Relaxed point defects in LiMg2Al5Te10 (I-4)

Each is one defect in a periodic cell, named by the atoms that it adds and removes. Nearby atoms may have rearranged, and its site needn't be the most stable one. Unless it was free, the lattice is the bulk crystal's, which may come from another functional.

Li in place of one Te atom (Al20Li5Mg8Te39, charge -1), relaxed in r2SCAN+rVV10:
72
Lattice="0 0 11.7602 13.9355 0 0 0 13.9355 0" pbc="T T T"
Al 4.137 1.49 0.037
Li 13.769 13.912 0.027
Mg 8.26 2.774 0.079
Al 9.397 12.045 0.138
Mg 6.397 11.641 0.462
Te 0.618 4.8 1.443
Te 3.538 10.574 1.449
Te 2.117 0.7 1.489
Te 9.043 7.705 1.517
Te 13.393 9.145 1.461
Te 11.531 13.115 1.496
Te 10.571 3.477 1.558
Te 5.046 6.313 1.584
Te 6.071 2.098 1.653
Li 8.337 10.521 2.507
Al 6.625 13.528 2.652
Al 4.28 8.516 2.813
Al 1.403 2.725 2.927
Al 9.719 5.546 2.916
Al 12.546 11.234 2.889
Li 0.05 6.976 2.962
Te 8.816 0.65 4.077
Te 7.635 4.794 4.243
Te 6.336 9.3 4.244
Te 0.731 12.002 4.249
Te 13.2 1.951 4.274
Te 3.48 3.659 4.265
Te 10.514 10.343 4.341
Te 11.777 6.315 4.412
Te 2.262 7.688 4.367
Te 4.606 13.187 4.417
Al 8.348 2.707 5.647
Li 6.975 7.009 5.752
Al 5.485 11.226 5.841
Mg 9.774 12.65 5.782
Al -0.001 -0.001 5.891
Mg 4.043 1.47 5.917
Al 2.856 5.606 5.924
Mg 1.435 9.882 5.922
Mg 12.529 4.065 5.968
Al 11.083 8.338 5.984
Te 6.328 2.236 7.332
Te 7.614 11.752 7.35
Te 10.23 3.382 7.394
Te 0.833 4.875 7.442
Te 4.84 6.384 7.416
Te 9.076 7.576 7.419
Te 13.157 9.067 7.427
Te 11.935 13.214 7.444
Te 3.653 10.401 7.544
Te 1.925 0.706 7.558
Li 6.984 0.048 8.797
Al 5.576 4.314 8.809
Al 0.03 6.975 8.807
Al 8.458 9.675 8.836
Al 11.103 1.359 8.86
Al 2.787 12.505 8.878
Te 10.622 10.58 9.973
Te 13.22 2.163 10.149
Te 3.47 3.405 10.106
Te 11.816 6.149 10.081
Te 2.146 7.787 10.142
Te 7.696 5.03 10.197
Te 0.674 11.771 10.185
Te 4.862 13.322 10.349
Te 9.107 0.519 10.39
Te 6.372 9.24 10.4
Al 12.487 4.141 11.643
Mg 11.201 8.412 11.584
Mg 2.88 5.604 11.704
Al 6.983 7.065 11.722
Al 1.541 9.846 11.682

Li in place of one Te atom (Al20Li5Mg8Te39, charge -3), loosely relaxed in r2SCAN+rVV10:
72
Lattice="0 0 11.7602 13.9355 0 0 0 13.9355 0" pbc="T T T"
Mg 5.555 10.984 0.056
Al 9.796 12.528 0.096
Mg 3.425 5.866 0.268
Al 6.179 7.096 0.258
Te 0.706 4.843 1.344
Te 13.347 9.133 1.424
Te 6.162 2.146 1.501
Te 8.863 7.688 1.482
Te 2.162 0.684 1.562
Te 10.576 3.51 1.6
Te 3.535 9.875 1.555
Te 7.751 11.859 1.603
Te 11.783 13.285 1.591
Al 4.685 7.451 2.479
Li 5.337 4.804 2.584
Al 1.37 2.799 2.849
Al 9.698 5.69 2.823
Al 6.921 0.038 2.924
Al 12.567 11.18 2.913
Li 0.081 6.957 2.97
Te 9.056 0.898 4.204
Te 10.448 10.326 4.207
Te 4.82 13.152 4.241
Te 13.217 1.988 4.266
Te 3.387 3.639 4.336
Te 7.653 4.947 4.332
Te 6.278 9.171 4.256
Te 0.762 11.932 4.284
Te 11.76 6.359 4.388
Te 2.226 7.62 4.424
Al 5.627 11.09 5.75
Mg 9.839 12.595 5.707
Al 0.041 0.002 5.835
Mg 4.112 1.389 5.81
Al 8.328 2.875 5.772
Mg 12.518 4.141 5.917
Li 6.933 7.17 5.91
Al 11.116 8.435 5.932
Al 2.712 5.645 5.987
Mg 1.423 9.733 5.959
Te 7.677 11.907 7.31
Te 6.306 2.211 7.355
Te 4.775 6.281 7.424
Te 3.66 10.504 7.445
Te 11.968 13.246 7.41
Te 1.967 0.737 7.478
Te 10.257 3.519 7.456
Te 0.741 4.802 7.515
Te 9.17 7.71 7.464
Te 13.101 9.118 7.497
Al 11.193 1.44 8.777
Al 13.877 6.954 8.818
Al 8.425 9.819 8.805
Al 2.743 12.513 8.809
Li 6.958 0.044 8.855
Al 5.515 4.279 8.898
Te 6.302 9.06 10.032
Te 11.742 6.161 10.135
Te 2.08 7.644 10.107
Te 13.238 2.177 10.179
Te 3.391 3.435 10.189
Te 10.526 10.654 10.179
Te 0.728 11.732 10.233
Te 9.159 0.678 10.308
Te 7.524 5.151 10.276
Te 4.781 13.306 10.334
Al 1.553 9.679 11.64
Mg 8.374 3.001 11.718
Al 12.512 4.186 11.69
Mg 11.04 8.35 11.744
Li 0.001 13.926 11.737
Al 4.073 1.493 11.759

Li in place of one Te atom (Al20Li5Mg8Te39, charge +2, atomic moments summing to 0.3 μB), relaxed in r2SCAN+rVV10:
72
Lattice="0 0 11.7602 13.9355 0 0 0 13.9355 0" pbc="T T T"
Al 4.118 1.315 0.041
Mg 8.445 2.83 0.045
Al 12.406 4.201 0.002
Mg 5.702 11.005 0.061
Al 9.841 12.545 0.09
Te 0.661 4.814 1.388
Te 6.214 1.982 1.491
Te 13.26 9.178 1.478
Te 3.321 10.516 1.477
Te 2.182 0.617 1.591
Te 7.837 11.803 1.628
Te 11.802 13.338 1.577
Te 10.564 3.49 1.694
Te 8.84 7.753 1.689
Al 1.341 2.711 2.845
Li 13.916 6.986 2.842
Li 5.611 4.205 2.931
Al 9.742 5.649 2.918
Al 12.519 11.264 2.949
Al 7.004 13.877 2.988
Al 3.985 8.969 3.379
Te 9.131 0.845 4.219
Te 4.829 13.12 4.247
Te 13.212 1.958 4.274
Te 6.316 9.188 4.314
Te 10.427 10.357 4.255
Te 0.748 11.97 4.28
Te 3.344 3.636 4.354
Te 7.735 4.935 4.444
Te 11.81 6.375 4.418
Te 2.074 7.622 4.463
Mg 4.099 1.343 5.839
Al 8.428 2.798 5.802
Mg 9.881 12.604 5.807
Mg 12.523 4.092 5.892
Al 11.094 8.45 5.926
Al 5.582 11.194 5.864
Al 0.034 13.932 5.873
Li 6.926 7.067 5.987
Mg 1.319 9.9 6.043
Al 2.832 5.604 6.051
Te 6.34 2.182 7.284
Te 7.652 11.859 7.342
Te 9.133 7.701 7.444
Te 1.967 0.713 7.499
Te 10.333 3.53 7.459
Te 0.725 4.986 7.524
Te 4.78 6.361 7.522
Te 13.011 9.258 7.516
Te 3.656 10.417 7.482
Te 12.015 13.238 7.487
Al 11.278 1.468 8.77
Al 5.597 4.248 8.781
Al 13.817 7.172 8.821
Al 8.381 9.775 8.83
Al 2.745 12.49 8.819
Li 6.999 0.07 8.854
Te 3.606 3.209 10.099
Te 7.725 4.856 10.122
Te 6.247 8.901 10.105
Te 11.751 6.213 10.183
Te 2.071 7.673 10.163
Te 10.475 10.654 10.165
Te 0.67 11.725 10.166
Te 9.236 0.658 10.272
Te 13.3 2.274 10.25
Te 4.837 13.211 10.292
Mg 1.491 4.869 10.462
Al 8.191 7.304 10.907
Al 1.348 9.715 11.652
Li 0.026 13.918 11.727
Mg 10.989 8.425 11.754

Li in place of one Te atom (Al20Li5Mg8Te39, charge -2, atomic moments summing to 0.3 μB), relaxed in r2SCAN+rVV10:
72
Lattice="0 0 11.7602 13.9355 0 0 0 13.9355 0" pbc="T T T"
Al 4.117 1.528 0.029
Al 6.503 6.681 0.024
Mg 5.511 10.99 0.098
Al 9.786 12.511 0.083
Mg 3.58 6.013 0.349
Te 0.769 4.877 1.302
Te 13.286 9.144 1.416
Te 6.195 2.196 1.531
Te 8.763 7.602 1.463
Te 2.183 0.716 1.556
Te 10.573 3.488 1.595
Te 3.385 10.121 1.633
Te 7.74 11.857 1.595
Te 11.767 13.28 1.576
Li 5.391 5.085 2.551
Al 1.397 2.843 2.827
Al 9.67 5.62 2.849
Al 4.218 7.669 2.758
Al 6.947 0.052 2.91
Li 0.038 6.946 2.902
Al 12.538 11.191 2.921
Te 9.084 0.845 4.219
Te 13.246 2.022 4.242
Te 6.155 9.091 4.199
Te 10.444 10.3 4.241
Te 4.821 13.163 4.197
Te 3.442 3.714 4.275
Te 0.742 11.968 4.276
Te 7.649 4.912 4.363
Te 11.74 6.368 4.366
Te 2.06 7.641 4.527
Mg 4.091 1.413 5.739
Al 5.56 11.08 5.696
Al 0.029 0.04 5.833
Al 8.347 2.821 5.771
Mg 9.813 12.555 5.764
Mg 12.552 4.16 5.899
Li 6.934 7.14 5.894
Al 2.731 5.614 6.011
Al 11.129 8.418 5.963
Mg 1.373 9.852 6.024
Te 6.294 2.146 7.306
Te 7.61 11.799 7.308
Te 10.299 3.488 7.411
Te 4.795 6.286 7.424
Te 9.147 7.68 7.45
Te 11.976 13.241 7.408
Te 1.985 0.767 7.46
Te 0.772 4.779 7.548
Te 3.66 10.502 7.464
Te 13.113 9.075 7.556
Al 11.209 1.43 8.779
Al 5.595 4.243 8.818
Al 8.363 9.741 8.838
Al 2.748 12.548 8.807
Li 6.948 13.927 8.827
Al 0.029 6.931 8.881
Te 7.788 5.024 9.99
Te 13.246 2.169 10.186
Te 11.797 6.157 10.155
Te 2.167 7.714 10.171
Te 6.284 8.94 10.177
Te 10.474 10.62 10.164
Te 0.695 11.765 10.188
Te 9.152 0.638 10.271
Te 3.533 3.571 10.286
Te 4.782 13.324 10.344
Mg 8.396 2.951 11.693
Al 12.54 4.171 11.714
Mg 10.982 8.331 11.723
Al 1.489 9.754 11.655
Li 0.008 13.933 11.746

Mg in place of one Te atom (Al20Li4Mg9Te39, charge +2), relaxed in r2SCAN+rVV10:
72
Lattice="0 0 11.7602 13.9355 0 0 0 13.9355 0" pbc="T T T"
Al 4.146 1.456 0.122
Mg 8.339 2.967 0.07
Al 9.446 12.602 0.468
Te 13.301 9.171 1.449
Te 0.628 4.827 1.46
Te 8.988 7.689 1.452
Te 2.17 0.663 1.602
Te 6.268 1.942 1.617
Te 10.602 3.567 1.58
Te 4.993 6.227 1.565
Te 11.688 13.313 1.603
Te 3.259 10.489 1.661
Mg 8.307 10.277 2.572
Al 7.329 13.681 2.671
Al 1.407 2.751 2.944
Al 4.207 8.362 2.861
Al 12.575 11.276 2.889
Al 9.709 5.578 2.994
Li 0.008 6.996 2.954
Te 5.097 13.045 4.035
Te 9.231 0.817 4.182
Te 3.518 3.664 4.211
Te 13.203 2.007 4.297
Te 7.609 4.797 4.263
Te 6.342 9.121 4.264
Te 0.719 12.008 4.296
Te 2.211 7.627 4.428
Te 10.511 10.42 4.354
Te 11.753 6.375 4.466
Mg 4.183 1.324 5.578
Al 8.368 2.779 5.733
Al 5.582 11.173 5.767
Al 13.924 0.045 5.898
Al 2.846 5.527 5.95
Li 7.024 6.891 5.923
Mg 1.372 9.858 5.946
Mg 9.874 12.699 5.904
Mg 12.521 4.095 6.014
Al 11.083 8.382 6.038
Te 6.293 2.158 7.258
Te 7.617 11.821 7.33
Te 2.08 0.732 7.352
Te 3.678 10.463 7.424
Te 10.24 3.403 7.486
Te 0.825 4.864 7.486
Te 4.803 6.333 7.45
Te 9.104 7.7 7.539
Te 13.088 9.179 7.526
Te 12.017 13.194 7.565
Li 7.003 0.076 8.811
Al 5.539 4.227 8.775
Al 0.012 7.005 8.773
Al 2.761 12.55 8.757
Al 11.177 1.373 8.907
Al 8.357 9.796 8.875
Te 7.682 5.042 10.104
Te 11.814 6.173 10.065
Te 2.141 7.816 10.099
Te 13.272 2.206 10.175
Te 3.489 3.331 10.162
Te 6.212 9.02 10.216
Te 0.703 11.813 10.158
Te 4.821 13.377 10.268
Te 9.072 0.652 10.437
Te 10.24 10.773 10.418
Mg 2.823 5.591 11.643
Mg 11.175 8.413 11.554
Al 1.419 9.811 11.629
Al 12.523 4.198 11.652
Al 6.9 6.966 11.697
Mg 5.282 11.109 11.712
Li 13.913 0.041 11.753

Mg in place of one Te atom (Al20Li4Mg9Te39, charge +4), loosely relaxed in r2SCAN+rVV10:
72
Lattice="0 0 11.7602 13.9355 0 0 0 13.9355 0" pbc="T T T"
Al 12.606 4.115 0.034
Mg 2.935 5.455 0.067
Li 0.106 0.209 0.152
Al 4.175 1.419 0.163
Mg 8.397 2.762 0.23
Al 6.851 6.984 0.181
Mg 5.651 11.084 0.191
Al 9.726 12.523 0.208
Te 9.123 7.562 1.285
Te 11.83 13.254 1.549
Te 0.733 4.674 1.593
Te 2.261 0.589 1.705
Te 6.151 2.143 1.715
Te 10.683 3.411 1.664
Te 3.333 10.453 1.731
Te 4.988 6.185 1.78
Te 7.789 11.813 1.79
Li 13.897 6.94 2.829
Al 9.682 5.527 2.868
Al 6.944 0.034 3.042
Al 1.513 2.65 3.079
Al 4.266 8.338 3.054
Al 12.291 11.627 3.414
Te 9.115 0.844 4.312
Te 7.653 4.812 4.304
Te 10.344 10.232 4.339
Te 13.238 1.948 4.35
Te 3.557 3.625 4.374
Te 11.747 6.361 4.391
Te 2.113 7.585 4.411
Te 6.367 9.108 4.362
Te 0.728 11.968 4.352
Te 4.834 13.087 4.352
Al 8.439 2.885 5.84
Al 5.577 11.081 5.844
Mg 9.646 12.551 5.84
Al 0.1 0.056 5.947
Mg 4.16 1.377 5.876
Li 6.951 6.897 5.901
Mg 1.502 9.809 5.939
Mg 12.531 4.123 5.96
Al 2.803 5.531 5.998
Al 11.108 8.321 6.014
Te 6.388 2.182 7.37
Te 11.886 13.342 7.422
Te 0.804 4.77 7.537
Te 4.795 6.324 7.466
Te 13.231 8.94 7.464
Te 3.662 10.406 7.538
Te 7.561 11.789 7.476
Te 2 0.76 7.579
Te 10.315 3.585 7.588
Te 9.118 7.652 7.607
Al 5.483 4.207 8.779
Al 2.856 12.55 8.784
Li 6.939 0.064 8.912
Al 0.141 6.855 8.92
Al 11.179 1.515 8.951
Al 8.331 9.776 8.964
Mg 12.476 11.136 9.016
Te 2.39 7.624 10.084
Te 13.326 2.219 10.184
Te 3.473 3.283 10.196
Mg 9.709 6.674 10.257
Te 6.199 8.924 10.259
Te 9.147 0.601 10.36
Te 7.506 4.909 10.377
Te 0.849 11.811 10.409
Te 4.821 13.271 10.393
Te 10.347 10.384 10.548
Te 12.363 6.585 10.847
Al 2.015 9.731 11.429

Mg in place of one Te atom (Al20Li4Mg9Te39, charge -2), relaxed in r2SCAN+rVV10:
72
Lattice="0 0 11.7602 13.9355 0 0 0 13.9355 0" pbc="T T T"
Al 4.229 1.372 0.107
Mg 8.302 2.736 0.096
Mg 5.881 11.122 0.328
Al 9.661 12.149 0.439
Te 0.625 4.814 1.447
Te 2.163 0.69 1.543
Te 5.008 6.35 1.542
Te 8.932 7.778 1.5
Te 13.248 9.153 1.464
Te 3.286 10.538 1.496
Te 11.894 13.304 1.458
Te 10.573 3.53 1.573
Te 6.249 1.774 1.672
Mg 7.99 10.83 2.24
Al 4.248 8.524 2.819
Al 1.417 2.738 2.932
Al 9.661 5.609 2.893
Li 0.024 7 2.941
Al 12.572 11.32 2.885
Al 7.036 13.299 2.866
Te 9.023 0.909 4.226
Te 3.516 3.643 4.245
Te 10.447 10.433 4.236
Te 13.205 2.008 4.279
Te 7.606 4.874 4.281
Te 6.305 9.265 4.277
Te 0.742 12.004 4.31
Te 4.7 13.17 4.335
Te 11.745 6.346 4.384
Te 2.24 7.649 4.377
Mg 9.765 12.721 5.749
Al 8.44 2.878 5.768
Li 6.947 7.034 5.842
Al 5.481 11.235 5.825
Al 13.92 0.041 5.892
Mg 4.107 1.417 5.864
Al 2.842 5.557 5.919
Al 11.082 8.428 5.894
Mg 1.422 9.855 5.927
Mg 12.48 4.103 5.98
Te 6.363 2.212 7.346
Te 7.605 11.805 7.315
Te 0.805 4.87 7.444
Te 9.122 7.653 7.382
Te 13.125 9.103 7.411
Te 11.929 13.248 7.448
Te 1.943 0.743 7.514
Te 4.796 6.316 7.45
Te 3.633 10.417 7.51
Te 10.272 3.51 7.572
Al 5.565 4.245 8.833
Al 13.922 6.992 8.772
Al 8.428 9.73 8.798
Al 2.744 12.513 8.83
Li 7.006 0.03 8.888
Al 11.106 1.373 8.903
Te 6.232 8.994 10.05
Te 10.538 10.645 10.009
Te 11.808 6.201 10.117
Te 2.094 7.781 10.128
Te 0.626 11.76 10.127
Te 13.241 2.213 10.151
Te 3.519 3.32 10.203
Te 7.676 4.974 10.23
Te 4.806 13.224 10.324
Te 9.161 0.481 10.464
Mg 11.079 8.464 11.571
Li 0.068 0.032 11.673
Al 12.484 4.176 11.652
Mg 2.86 5.588 11.674
Al 6.938 7.066 11.654
Al 1.373 9.802 11.662

Mg in place of one Te atom (Al20Li4Mg9Te39, charge -4), loosely relaxed in r2SCAN+rVV10:
72
Lattice="0 0 11.7602 13.9355 0 0 0 13.9355 0" pbc="T T T"
Li 13.834 0.025 0.009
Mg 8.263 2.729 0.018
Al 4.228 1.443 0.062
Mg 6.253 11.345 0.313
Al 9.076 12.193 0.657
Te 3.462 10.53 1.441
Te 2.154 0.697 1.489
Te 10.575 3.45 1.549
Te 0.643 4.806 1.462
Te 8.963 7.702 1.538
Te 13.276 9.156 1.465
Te 11.673 13.191 1.466
Te 6.165 1.999 1.63
Te 5.024 6.304 1.577
Al 7.208 13.166 2.261
Mg 7.989 10.518 2.559
Al 4.231 8.491 2.827
Al 1.444 2.716 2.924
Al 9.683 5.527 2.878
Li 0.003 6.996 2.915
Al 12.505 11.3 2.881
Te 8.953 0.872 4.182
Te 13.209 1.99 4.22
Te 3.512 3.617 4.287
Te 7.631 4.844 4.282
Te 10.469 10.349 4.338
Te 0.719 11.976 4.269
Te 4.831 13.17 4.258
Te 11.753 6.357 4.367
Te 2.195 7.645 4.367
Te 6.186 9.117 4.46
Al 8.49 2.834 5.743
Mg 9.726 12.725 5.709
Al 13.894 0.016 5.846
Mg 4.153 1.315 5.848
Al 5.45 11.281 5.825
Mg 12.53 4.113 5.893
Al 2.839 5.561 5.92
Li 7.013 6.929 5.905
Mg 1.415 9.867 5.938
Al 11.143 8.399 5.981
Te 6.378 2.239 7.338
Te 7.597 11.764 7.317
Te 0.8 4.884 7.441
Te 4.797 6.331 7.442
Te 9.155 7.62 7.437
Te 11.897 13.322 7.414
Te 1.912 0.74 7.456
Te 10.324 3.661 7.477
Te 13.175 9.094 7.507
Te 3.604 10.458 7.533
Al 11.103 1.526 8.824
Al 5.554 4.253 8.823
Al 0.027 6.983 8.841
Al 8.458 9.717 8.832
Li 7.046 0.048 8.874
Al 2.719 12.567 8.85
Te 13.277 2.231 10.131
Te 3.461 3.352 10.125
Te 6.259 9.044 10.14
Te 10.439 10.722 10.103
Te 7.669 5.019 10.198
Te 11.841 6.228 10.19
Te 2.138 7.781 10.173
Te 0.635 11.788 10.197
Te 9.227 0.593 10.347
Te 4.798 13.285 10.287
Mg 11.06 8.549 11.588
Al 12.495 4.151 11.666
Mg 2.886 5.57 11.69
Al 6.945 7.068 11.681
Al 1.445 9.831 11.715

Mg in place of one Te atom (Al20Li4Mg9Te39, charge +1, atomic moments summing to 0.3 μB), relaxed in r2SCAN+rVV10:
72
Lattice="0 0 11.7602 13.9355 0 0 0 13.9355 0" pbc="T T T"
Mg 8.33 3.003 0.023
Al 4.201 1.425 0.123
Mg 5.71 11.063 0.295
Al 9.278 12.787 0.605
Te 8.975 7.584 1.407
Te 13.3 9.189 1.425
Te 0.629 4.821 1.464
Te 2.194 0.661 1.596
Te 6.254 2.099 1.63
Te 10.604 3.535 1.57
Te 4.985 6.213 1.556
Te 3.321 10.468 1.636
Te 11.68 13.319 1.577
Mg 8.069 10.129 2.397
Al 7.472 13.83 2.525
Al 1.42 2.738 2.94
Li 13.919 7.007 2.932
Al 4.188 8.345 2.873
Al 12.509 11.277 2.874
Al 9.697 5.534 2.99
Te 5.259 13.061 3.94
Te 9.28 0.88 4.228
Te 3.517 3.651 4.225
Te 13.231 1.995 4.314
Te 7.61 4.808 4.312
Te 6.294 9.021 4.345
Te 10.392 10.403 4.257
Te 0.675 11.985 4.282
Te 2.174 7.605 4.424
Te 11.732 6.388 4.451
Mg 4.224 1.268 5.52
Al 5.632 11.184 5.711
Al 8.393 2.797 5.778
Al 0.014 0.022 5.913
Al 2.821 5.514 5.946
Mg 1.384 9.86 5.939
Mg 9.874 12.684 5.87
Mg 12.519 4.107 5.988
Li 7.035 6.872 6
Al 11.045 8.429 5.995
Te 2.14 0.689 7.344
Te 6.29 2.138 7.253
Te 7.626 11.825 7.327
Te 3.709 10.495 7.368
Te 10.27 3.453 7.509
Te 0.801 4.866 7.489
Te 4.772 6.303 7.453
Te 13.077 9.18 7.494
Te 9.124 7.738 7.573
Te 12.014 13.202 7.563
Li 6.968 0.06 8.835
Al 5.508 4.194 8.766
Al 13.925 7.014 8.771
Al 2.846 12.532 8.812
Al 11.186 1.398 8.898
Al 8.3 9.807 8.929
Te 7.65 5.056 10.054
Te 11.803 6.201 10.094
Te 2.129 7.806 10.091
Te 0.736 11.803 10.143
Te 13.287 2.207 10.179
Te 3.476 3.284 10.161
Te 6.109 9.016 10.176
Te 9.071 0.715 10.387
Te 4.896 13.249 10.41
Te 10.081 10.848 10.555
Mg 2.827 5.57 11.628
Al 6.854 6.977 11.642
Mg 11.137 8.473 11.553
Al 1.46 9.816 11.638
Al 12.522 4.201 11.651
Li 13.918 0.023 11.755

Mg in place of one Te atom (Al20Li4Mg9Te39, charge +3, atomic moments summing to 0.3 μB), loosely relaxed in r2SCAN+rVV10:
72
Lattice="0 0 11.7602 13.9355 0 0 0 13.9355 0" pbc="T T T"
Al 12.62 4.126 0.038
Li 0.098 0.137 0.103
Al 4.176 1.407 0.148
Mg 8.402 2.768 0.22
Al 6.843 6.977 0.176
Al 1.427 9.503 0.157
Mg 5.577 11.036 0.187
Al 9.73 12.513 0.204
Te 9.109 7.581 1.293
Te 0.741 4.719 1.591
Te 11.816 13.275 1.561
Te 2.245 0.612 1.683
Te 6.156 2.135 1.704
Te 10.683 3.426 1.661
Te 3.342 10.418 1.737
Te 4.97 6.181 1.76
Te 7.77 11.799 1.753
Li 13.898 7.164 2.578
Al 9.715 5.554 2.874
Al 6.945 0.018 3.024
Al 4.256 8.354 3.048
Al 1.523 2.68 3.06
Al 12.348 11.59 3.358
Te 9.112 0.839 4.299
Te 7.684 4.837 4.314
Te 11.827 6.399 4.329
Te 10.39 10.227 4.316
Te 0.759 11.967 4.338
Te 4.838 13.095 4.349
Te 13.26 1.96 4.352
Te 3.564 3.612 4.396
Te 2.096 7.554 4.381
Te 6.367 9.088 4.378
Al 8.441 2.879 5.829
Al 5.564 11.073 5.836
Mg 9.677 12.539 5.809
Al 0.11 0.046 5.938
Mg 4.146 1.356 5.907
Mg 12.557 4.161 5.936
Li 6.94 6.901 5.938
Mg 1.528 9.786 5.915
Al 2.792 5.533 5.998
Al 11.165 8.323 5.998
Te 6.396 2.179 7.373
Te 7.579 11.786 7.443
Te 11.892 13.341 7.409
Te 4.77 6.33 7.49
Te 13.262 8.948 7.474
Te 3.671 10.381 7.54
Te 1.998 0.686 7.608
Te 10.334 3.578 7.555
Te 0.804 4.784 7.551
Te 9.159 7.662 7.587
Al 5.487 4.21 8.778
Li 6.949 0.04 8.909
Al 11.197 1.517 8.939
Al 8.353 9.783 8.948
Al 2.804 12.462 8.869
Al 0.229 6.883 8.97
Mg 12.545 11.166 9.043
Te 13.329 2.214 10.198
Te 3.484 3.286 10.195
Te 2.378 7.773 10.162
Te 6.223 8.915 10.233
Mg 9.71 6.736 10.27
Te 9.16 0.603 10.354
Te 7.529 4.917 10.36
Te 4.823 13.255 10.388
Te 10.373 10.392 10.529
Te 0.842 11.745 10.509
Te 12.361 6.58 10.832
Mg 2.912 5.523 11.75

Mg in place of one Te atom (Al20Li4Mg9Te39, charge -1, atomic moments summing to 0.3 μB), relaxed in r2SCAN+rVV10:
72
Lattice="0 0 11.7602 13.9355 0 0 0 13.9355 0" pbc="T T T"
Al 4.163 1.45 0.062
Mg 8.295 2.728 0.083
Al 9.665 12.068 0.283
Mg 5.854 11.459 0.428
Te 2.145 0.697 1.526
Te 0.618 4.816 1.457
Te 8.993 7.735 1.528
Te 13.3 9.147 1.461
Te 3.325 10.533 1.504
Te 11.776 13.246 1.479
Te 6.174 1.868 1.646
Te 10.568 3.495 1.57
Te 5.018 6.306 1.567
Mg 8.175 10.967 2.362
Al 4.245 8.489 2.806
Al 6.814 13.362 2.779
Al 1.412 2.739 2.938
Al 9.687 5.567 2.911
Al 12.572 11.286 2.889
Li 0.028 6.997 2.963
Te 8.899 0.785 4.176
Te 6.343 9.325 4.171
Te 13.196 1.986 4.27
Te 3.507 3.654 4.257
Te 7.615 4.832 4.265
Te 10.481 10.403 4.292
Te 0.738 12.005 4.291
Te 11.75 6.328 4.409
Te 2.256 7.663 4.382
Te 4.632 13.174 4.357
Al 8.415 2.81 5.727
Li 6.96 7.04 5.756
Al 5.482 11.229 5.81
Mg 9.773 12.704 5.786
Al 13.922 0.032 5.885
Mg 4.098 1.451 5.889
Al 2.861 5.578 5.934
Al 11.059 8.374 5.947
Mg 1.429 9.866 5.926
Mg 12.508 4.08 5.984
Te 7.599 11.772 7.319
Te 6.357 2.234 7.35
Te 0.83 4.857 7.445
Te 4.832 6.368 7.434
Te 9.065 7.621 7.41
Te 13.138 9.066 7.405
Te 1.94 0.723 7.516
Te 10.265 3.448 7.516
Te 3.661 10.382 7.516
Te 11.943 13.23 7.452
Li 7.004 0.037 8.827
Al 5.578 4.293 8.823
Al 0.006 6.967 8.782
Al 8.429 9.717 8.828
Al 2.746 12.492 8.809
Al 11.114 1.353 8.898
Te 10.605 10.599 9.968
Te 3.491 3.38 10.145
Te 11.813 6.163 10.098
Te 2.122 7.783 10.117
Te 0.639 11.761 10.127
Te 13.239 2.186 10.158
Te 7.69 5.002 10.225
Te 6.324 9.171 10.322
Te 4.795 13.314 10.281
Te 9.136 0.449 10.434
Mg 11.125 8.418 11.575
Al 1.413 9.807 11.639
Li 13.927 0.006 11.715
Al 12.487 4.154 11.658
Mg 2.853 5.601 11.688
Al 6.967 7.051 11.717

Mg in place of one Te atom (Al20Li4Mg9Te39, charge -3, atomic moments summing to 0.3 μB), loosely relaxed in r2SCAN+rVV10:
72
Lattice="0 0 11.7602 13.9355 0 0 0 13.9355 0" pbc="T T T"
Li 13.794 0.027 0.022
Mg 8.269 2.763 0.024
Al 4.213 1.45 0.074
Mg 6.199 11.284 0.373
Al 9.081 12.246 0.515
Te 2.142 0.7 1.495
Te 0.639 4.811 1.462
Te 8.978 7.694 1.53
Te 13.296 9.165 1.467
Te 3.46 10.526 1.481
Te 11.601 13.18 1.479
Te 6.158 2.033 1.641
Te 10.584 3.456 1.551
Te 5.022 6.303 1.575
Al 7.186 13.298 2.253
Mg 7.988 10.495 2.507
Al 4.239 8.476 2.85
Al 1.434 2.721 2.927
Al 9.69 5.524 2.883
Li 0.01 6.998 2.921
Al 12.505 11.301 2.879
Te 8.997 0.811 4.151
Te 13.217 1.979 4.248
Te 3.502 3.624 4.286
Te 7.631 4.808 4.261
Te 10.451 10.382 4.333
Te 0.716 11.985 4.265
Te 4.857 13.175 4.255
Te 11.749 6.367 4.367
Te 2.2 7.645 4.382
Te 6.214 9.119 4.459
Al 8.453 2.778 5.708
Mg 4.142 1.324 5.83
Al 5.46 11.276 5.822
Mg 9.763 12.729 5.79
Al 13.928 0.016 5.873
Mg 12.533 4.121 5.896
Al 2.838 5.561 5.93
Li 7.003 6.898 5.89
Mg 1.414 9.874 5.936
Al 11.091 8.396 5.968
Te 6.364 2.224 7.325
Te 7.595 11.772 7.334
Te 10.301 3.6 7.43
Te 0.8 4.882 7.448
Te 4.798 6.336 7.447
Te 9.124 7.62 7.44
Te 1.955 0.728 7.488
Te 13.143 9.104 7.465
Te 3.617 10.457 7.529
Te 11.943 13.298 7.452
Al 11.125 1.51 8.818
Al 5.562 4.255 8.814
Al 0.007 6.993 8.815
Al 8.448 9.721 8.839
Li 7.035 0.055 8.865
Al 2.757 12.549 8.88
Te 13.278 2.232 10.134
Te 3.475 3.352 10.128
Te 10.45 10.72 10.099
Te 7.677 5.03 10.185
Te 11.826 6.219 10.163
Te 2.121 7.787 10.159
Te 6.256 9.066 10.171
Te 0.655 11.791 10.207
Te 9.212 0.616 10.334
Te 4.841 13.274 10.344
Mg 11.086 8.533 11.579
Al 12.499 4.161 11.66
Mg 2.878 5.576 11.684
Al 6.945 7.065 11.687
Al 1.462 9.832 11.71
